Relaxed crystal structures

Sr2CoFeO6 (P42/mnm), relaxed in r2SCAN+U:
{"group": "P4_2/mnm", "cell": {"a": 5.428, "c": 7.741}, "sites": [["Sr", "4d", 0, 0.5, 0.25], ["Co", "2a", 0, 0, 0], ["Fe", "2b", 0, 0, 0.5], ["O", "4e", 0, 0, 0.2579], ["O", "4f", 0.2344, 0.2344, 0], ["O", "4g", 0.2583, 0.7417, 0]]}

Ca2CoFeO6 (P21/c), relaxed in r2SCAN+U:
{"group": "P2_1/c", "cell": {"a": 7.551, "b": 5.269, "c": 5.377, "beta": 89.88}, "sites": [["Ca", "4e", 0.7506, 0.4922, 0.0452], ["Fe", "2a", 0, 0, 0], ["Co", "2b", 0.5, 0, 0], ["O", "4e", 0.4668, 0.7283, 0.1968], ["O", "4e", 0.0389, 0.7103, 0.2104], ["O", "4e", 0.2424, 0.0711, 0.0133]]}

Cd2CoFeO6 (P21/c), relaxed in r2SCAN+U:
{"group": "P2_1/c", "cell": {"a": 5.215, "b": 5.344, "c": 9.21, "beta": 124.96}, "sites": [["Cd", "4e", 0.2399, 0.0448, 0.7509], ["Fe", "2a", 0, 0, 0], ["Co", "2d", 0.5, 0, 0.5], ["O", "4e", 0.1616, 0.2029, 0.455], ["O", "4e", 0.2391, 0.6974, 0.4518], ["O", "4e", 0.3326, 0.023, 0.2416]]}

Y2NiFeO6 (P21/c), relaxed in r2SCAN+U:
{"group": "P2_1/c", "cell": {"a": 5.231, "b": 5.605, "c": 9.172, "beta": 125.16}, "sites": [["Y", "4e", 0.2306, 0.0751, 0.7503], ["Fe", "2a", 0, 0, 0], ["Ni", "2d", 0.5, 0, 0.5], ["O", "4e", 0.1359, 0.1961, 0.4446], ["O", "4e", 0.2497, 0.6887, 0.4472], ["O", "4e", 0.3549, 0.0338, 0.248]]}

Ca2FeRhO6 (P21/c), relaxed in r2SCAN+U:
{"group": "P2_1/c", "cell": {"a": 5.337, "b": 5.504, "c": 9.359, "beta": 125.03}, "sites": [["Ca", "4e", 0.2392, 0.0545, 0.7502], ["Fe", "2a", 0, 0, 0], ["Rh", "2d", 0.5, 0, 0.5], ["O", "4e", 0.1635, 0.1989, 0.4565], ["O", "4e", 0.2558, 0.7045, 0.4545], ["O", "4e", 0.3362, 0.0245, 0.2504]]}

Sr2FeRuO6 (P21/c), relaxed in r2SCAN+U:
{"group": "P2_1/c", "cell": {"a": 5.584, "b": 5.546, "c": 9.593, "beta": 125.63}, "sites": [["Sr", "4e", 0.2485, 0.0043, 0.75], ["Fe", "2a", 0, 0, 0], ["Ru", "2d", 0.5, 0, 0.5], ["O", "4e", 0.2236, 0.2601, 0.9765], ["O", "4e", 0.2368, 0.7468, 0.4765], ["O", "4e", 0.299, 0.0011, 0.253]]}

La2MnFeO6 (P21/c), relaxed in r2SCAN+U:
{"group": "P2_1/c", "cell": {"a": 5.593, "b": 5.663, "c": 9.482, "beta": 125.55}, "sites": [["La", "4e", 0.2411, 0.0376, 0.7495], ["Fe", "2a", 0, 0, 0], ["Mn", "2d", 0.5, 0, 0.5], ["O", "4e", 0.1727, 0.213, 0.4603], ["O", "4e", 0.2398, 0.7068, 0.4587], ["O", "4e", 0.3329, 0.0161, 0.2581]]}
